Relaxed structures: LiCoPO4

One point defect at a time was put into LiCoPO4: P-on-Li antisite; Co-on-Li antisite; Li-on-P antisite. The perfect cell has 42 atoms. Its lattice was held, and the atoms relaxed.

A neutral P-on-Li antisite in LiCoPO4 (C2/c), 42-atom cell, spin-polarized, relaxed in r2SCAN:
42
Lattice="-2.7412 -4.0689 -6.1762 -2.7412 4.0689 -6.1762 5.4293 0 -6.1527" pbc="T T T"
Co -0.029 0.011 -15.412
O -3.859 0.125 -13.852
O -1.432 0.303 -13.884
O 1.42 0.368 -13.884
O -0.045 -2.013 -12.607
Co 0.054 0.008 -12.357
Co 2.629 4.033 -12.306
O -0.029 2.011 -12.057
O 2.691 -2.152 -11.943
P -2.739 -1.064 -11.02
O -3.975 -0.169 -10.861
O -1.488 -0.186 -10.874
Li 0.007 -2.697 -10.798
O 1.458 -0.281 -10.773
Li 2.648 1.351 -10.764
Li -2.748 1.576 -10.767
P -0.038 2.864 -10.799
O 1.224 3.8 -10.764
P 2.707 -1.224 -10.739
O -2.751 -2.051 -9.794
O -0.017 1.976 -9.562
O 2.696 -2.056 -9.465
Co -0.025 -0.005 -9.251
O -0.023 -2.032 -8.985
O 2.696 2.033 -8.958
O -2.733 2.149 -8.933
P -2.74 -1.882 -8.11
Li 0.046 2.638 -7.815
P 0.025 -2.877 -7.704
Li 2.621 -1.454 -7.673
O 1.359 0.305 -7.691
O -1.451 0.381 -7.715
P 2.652 1.183 -7.68
P -2.73 1.266 -7.699
O 3.785 0.104 -7.646
O 0.004 -1.998 -6.46
O -2.739 2.067 -6.395
Co -0.054 0.013 -6.157
O -0.001 2.081 -6.022
O -1.486 -0.274 -4.615
O 1.475 -0.25 -4.607
Co -0.007 0.105 -2.873

A neutral P-on-Li antisite in LiCoPO4 (C2/c), 42-atom cell, spin-polarized, relaxed in PBEsol:
42
Lattice="-2.7419 -4.057 -6.1451 -2.7419 4.057 -6.1451 5.4299 0 -6.1212" pbc="T T T"
Co -0.059 0.01 -15.37
O 1.448 0.211 -13.853
O -3.884 0.118 -13.771
O -1.452 0.314 -13.831
O -0.024 -1.982 -12.527
Co 0.038 0.022 -12.312
Co 2.64 4.009 -12.26
O -0.053 2.01 -12.017
O 2.712 -2.107 -11.916
P -2.745 -1.051 -10.956
O -3.995 -0.16 -10.83
O -1.496 -0.156 -10.839
Li 0.001 -2.673 -10.74
P 2.715 -1.198 -10.682
O 1.467 -0.242 -10.73
Li 2.659 1.372 -10.704
Li -2.757 1.582 -10.719
P -0.049 2.861 -10.747
O 1.207 3.818 -10.739
O -2.746 -1.999 -9.675
O 0.005 1.975 -9.499
O 2.671 -2.05 -9.413
Co 0.004 0.004 -9.235
O -0.096 -1.993 -8.943
O -2.74 2.107 -8.887
O 2.78 2.06 -8.91
P -2.731 -1.869 -7.99
Li 0.092 2.642 -7.758
P 0.002 -2.852 -7.665
O -1.468 0.242 -7.712
O 1.38 0.318 -7.664
P -2.73 1.19 -7.67
Li 2.581 -1.424 -7.64
O 3.814 0.103 -7.596
P 2.678 1.199 -7.636
O -0.013 -1.967 -6.417
O -2.745 1.989 -6.37
Co -0.04 0.01 -6.128
O -0.006 2.039 -5.97
O -1.457 -0.259 -4.554
O 1.446 -0.246 -4.557
Co -0.016 0.087 -2.822

A neutral P-on-Li antisite in LiCoPO4 (C2/c), 42-atom cell, spin-polarized, relaxed in r2SCAN+rVV10:
42
Lattice="-2.7303 -4.0553 -6.1566 -2.7303 4.0553 -6.1566 5.4092 0 -6.1338" pbc="T T T"
Co -0.025 0.008 -15.367
O -3.848 0.114 -13.805
O -1.421 0.289 -13.84
O 1.429 0.345 -13.843
O -0.041 -2.01 -12.565
Co 0.057 0.006 -12.32
Co 2.619 4.025 -12.273
O -0.029 2.004 -12.027
O 2.686 -2.133 -11.904
P -2.732 -1.055 -10.987
Li 0.008 -2.682 -10.765
O -3.968 -0.159 -10.829
O -1.484 -0.175 -10.841
P -0.04 2.858 -10.77
P 2.696 -1.213 -10.694
O 1.442 -0.275 -10.73
Li 2.642 1.351 -10.731
Li -2.734 1.568 -10.733
O 1.216 3.799 -10.735
O -2.748 -2.04 -9.763
O -0.019 1.975 -9.533
O 2.686 -2.05 -9.424
Co -0.031 -0.005 -9.223
O -0.023 -2.032 -8.961
O 2.689 2.024 -8.935
O -2.72 2.137 -8.91
P -2.728 -1.875 -8.077
Li 0.062 2.626 -7.792
P 0.027 -2.874 -7.679
O 1.361 0.292 -7.671
O -1.424 0.383 -7.686
P 2.649 1.173 -7.658
P -2.712 1.26 -7.674
Li 2.584 -1.439 -7.647
O 3.781 0.092 -7.621
O 0.008 -1.995 -6.435
O -2.73 2.058 -6.371
Co -0.056 0.011 -6.135
O -0.003 2.075 -6.009
O -1.484 -0.257 -4.583
O 1.457 -0.245 -4.601
Co -0.006 0.104 -2.871

A neutral Co-on-Li antisite in LiCoPO4 (C2/c), 42-atom cell, spin-polarized, relaxed in r2SCAN:
{"group": "C2", "cell": {"a": 13.514, "b": 8.138, "c": 8.206, "beta": 114.64}, "sites": [["Co", "2a", 0, 0.6086, 0], ["Co", "4c", 0.083, 0.4163, 0.4161], ["Co", "4c", 0.0841, 0.9191, 0.9142], ["Co", "4c", 0.25, 0.9161, 0.749], ["Li", "2b", 0, 0.7463, 0.5], ["Li", "4c", 0.1658, 0.0854, 0.3358], ["Li", "4c", 0.1661, 0.2436, 0.8318], ["O", "4c", 0.067, 0.1706, 0.4297], ["O", "4c", 0.0682, 0.1649, 0.9318], ["O", "4c", 0.0759, 0.3869, 0.1523], ["O", "4c", 0.0766, 0.9486, 0.6509], ["O", "4c", 0.0893, 0.8793, 0.1792], ["O", "4c", 0.092, 0.4472, 0.6804], ["O", "4c", 0.0993, 0.6622, 0.4046], ["O", "4c", 0.102, 0.6728, 0.8973], ["O", "4c", 0.236, 0.6622, 0.2675], ["O", "4c", 0.2379, 0.6683, 0.7641], ["O", "4c", 0.2417, 0.8859, 0.4838], ["O", "4c", 0.2429, 0.4472, 0.985], ["P", "2a", 0, 0.2689, 0], ["P", "2b", 0, 0.0652, 0.5], ["P", "4c", 0.167, 0.7667, 0.3346], ["P", "4c", 0.1697, 0.5622, 0.8306]]}

A neutral Co-on-Li antisite in LiCoPO4 (C2/c), 42-atom cell, spin-polarized, relaxed in PBEsol:
{"group": "C2", "cell": {"a": 13.458, "b": 8.114, "c": 8.183, "beta": 114.38}, "sites": [["Co", "2a", 0, 0.606, 0], ["Co", "4c", 0.0833, 0.9176, 0.9148], ["Co", "4c", 0.0848, 0.416, 0.4171], ["Co", "4c", 0.2477, 0.9164, 0.7487], ["Li", "2b", 0, 0.7454, 0.5], ["Li", "4c", 0.1659, 0.2417, 0.8318], ["Li", "4c", 0.1669, 0.0869, 0.3362], ["O", "4c", 0.0682, 0.1651, 0.9305], ["O", "4c", 0.0685, 0.1724, 0.4304], ["O", "4c", 0.0757, 0.9479, 0.6523], ["O", "4c", 0.0762, 0.3926, 0.1506], ["O", "4c", 0.0905, 0.8834, 0.1812], ["O", "4c", 0.0906, 0.4452, 0.6809], ["O", "4c", 0.0985, 0.6604, 0.4047], ["O", "4c", 0.1, 0.6716, 0.9004], ["O", "4c", 0.2368, 0.6616, 0.2665], ["O", "4c", 0.2369, 0.6695, 0.7646], ["O", "4c", 0.2425, 0.8853, 0.4873], ["O", "4c", 0.2435, 0.4453, 0.9864], ["P", "2a", 0, 0.27, 0], ["P", "2b", 0, 0.0663, 0.5], ["P", "4c", 0.1672, 0.7662, 0.3348], ["P", "4c", 0.1689, 0.5609, 0.8315]]}

A neutral Co-on-Li antisite in LiCoPO4 (C2/c), 42-atom cell, spin-polarized, relaxed in r2SCAN+rVV10:
{"group": "C2", "cell": {"a": 13.47, "b": 8.111, "c": 8.178, "beta": 114.68}, "sites": [["Co", "2a", 0, 0.6088, 0], ["Co", "4c", 0.0829, 0.4164, 0.4159], ["Co", "4c", 0.0841, 0.9191, 0.9141], ["Co", "4c", 0.2499, 0.416, 0.2508], ["Li", "2b", 0, 0.7458, 0.5], ["Li", "4c", 0.1656, 0.0858, 0.3358], ["Li", "4c", 0.1662, 0.2431, 0.8319], ["O", "4c", 0.0672, 0.1703, 0.4293], ["O", "4c", 0.0684, 0.165, 0.9315], ["O", "4c", 0.0762, 0.3874, 0.1529], ["O", "4c", 0.077, 0.9476, 0.6512], ["O", "4c", 0.0891, 0.8806, 0.1789], ["O", "4c", 0.0917, 0.4462, 0.6799], ["O", "4c", 0.099, 0.6627, 0.4048], ["O", "4c", 0.1021, 0.6729, 0.8972], ["O", "4c", 0.2362, 0.6626, 0.2672], ["O", "4c", 0.2383, 0.6678, 0.7638], ["O", "4c", 0.2421, 0.887, 0.4843], ["O", "4c", 0.2431, 0.4461, 0.9853], ["P", "2a", 0, 0.2691, 0], ["P", "2b", 0, 0.0646, 0.5], ["P", "4c", 0.167, 0.7674, 0.3346], ["P", "4c", 0.1698, 0.5617, 0.8304]]}

A neutral Li-on-P antisite in LiCoPO4 (C2/c), 42-atom cell, spin-polarized, relaxed in r2SCAN:
{"group": "C2", "cell": {"a": 13.514, "b": 8.138, "c": 8.206, "beta": 114.64}, "sites": [["Co", "4c", 0.087, 0.9164, 0.9152], ["Co", "4c", 0.0922, 0.4189, 0.4179], ["Co", "4c", 0.2395, 0.418, 0.2568], ["Li", "2a", 0, 0.2741, 0], ["Li", "2a", 0, 0.573, 0], ["Li", "2b", 0, 0.742, 0.5], ["Li", "4c", 0.1252, 0.1075, 0.2499], ["Li", "4c", 0.16, 0.2446, 0.8297], ["O", "4c", 0.063, 0.171, 0.4224], ["O", "4c", 0.0756, 0.1242, 0.9279], ["O", "4c", 0.0803, 0.9448, 0.6462], ["O", "4c", 0.0874, 0.4543, 0.6748], ["O", "4c", 0.0875, 0.8738, 0.1735], ["O", "4c", 0.0919, 0.4031, 0.18], ["O", "4c", 0.0988, 0.6749, 0.8988], ["O", "4c", 0.1019, 0.6653, 0.4069], ["O", "4c", 0.2352, 0.442, 0.9826], ["O", "4c", 0.2375, 0.6697, 0.7688], ["O", "4c", 0.2396, 0.894, 0.4779], ["O", "4c", 0.2403, 0.6667, 0.2708], ["P", "2b", 0, 0.0641, 0.5], ["P", "4c", 0.1661, 0.5655, 0.8314], ["P", "4c", 0.168, 0.7688, 0.3335]]}

A neutral Li-on-P antisite in LiCoPO4 (C2/c), 42-atom cell, spin-polarized, relaxed in PBEsol:
{"group": "C2", "cell": {"a": 13.458, "b": 8.114, "c": 8.183, "beta": 114.38}, "sites": [["Co", "4c", 0.0879, 0.9157, 0.9151], ["Co", "4c", 0.0926, 0.4193, 0.4168], ["Co", "4c", 0.2391, 0.4175, 0.2562], ["Li", "2a", 0, 0.2776, 0], ["Li", "2a", 0, 0.5764, 0], ["Li", "2b", 0, 0.7422, 0.5], ["Li", "4c", 0.1233, 0.1076, 0.2459], ["Li", "4c", 0.1592, 0.2434, 0.8297], ["O", "4c", 0.0634, 0.1736, 0.4209], ["O", "4c", 0.0747, 0.1238, 0.9293], ["O", "4c", 0.0804, 0.9452, 0.6466], ["O", "4c", 0.0869, 0.453, 0.6737], ["O", "4c", 0.0869, 0.8728, 0.1728], ["O", "4c", 0.091, 0.4054, 0.1801], ["O", "4c", 0.0982, 0.6755, 0.8984], ["O", "4c", 0.1024, 0.6633, 0.409], ["O", "4c", 0.2353, 0.4403, 0.9828], ["O", "4c", 0.2387, 0.6697, 0.7679], ["O", "4c", 0.2404, 0.8945, 0.4783], ["O", "4c", 0.2416, 0.6654, 0.2697], ["P", "2b", 0, 0.0656, 0.5], ["P", "4c", 0.1663, 0.5651, 0.8307], ["P", "4c", 0.1687, 0.7678, 0.3334]]}

A neutral Li-on-P antisite in LiCoPO4 (C2/c), 42-atom cell, spin-polarized, relaxed in r2SCAN+rVV10:
{"group": "C2", "cell": {"a": 13.47, "b": 8.111, "c": 8.178, "beta": 114.68}, "sites": [["Co", "4c", 0.0869, 0.9165, 0.9153], ["Co", "4c", 0.0921, 0.4188, 0.4182], ["Co", "4c", 0.2398, 0.4181, 0.2566], ["Li", "2a", 0, 0.2751, 0], ["Li", "2a", 0, 0.5734, 0], ["Li", "2b", 0, 0.7411, 0.5], ["Li", "4c", 0.1239, 0.1089, 0.247], ["Li", "4c", 0.1596, 0.2444, 0.8294], ["O", "4c", 0.0633, 0.1704, 0.4221], ["O", "4c", 0.0754, 0.1251, 0.928], ["O", "4c", 0.0806, 0.9435, 0.6468], ["O", "4c", 0.087, 0.8742, 0.1726], ["O", "4c", 0.087, 0.4531, 0.6748], ["O", "4c", 0.0922, 0.4035, 0.1795], ["O", "4c", 0.0986, 0.6744, 0.8994], ["O", "4c", 0.1017, 0.6654, 0.4071], ["O", "4c", 0.2356, 0.441, 0.9834], ["O", "4c", 0.2376, 0.6692, 0.7684], ["O", "4c", 0.2395, 0.8954, 0.478], ["O", "4c", 0.2408, 0.6673, 0.2707], ["P", "2b", 0, 0.0634, 0.5], ["P", "4c", 0.1662, 0.5649, 0.8316], ["P", "4c", 0.168, 0.7693, 0.3335]]}
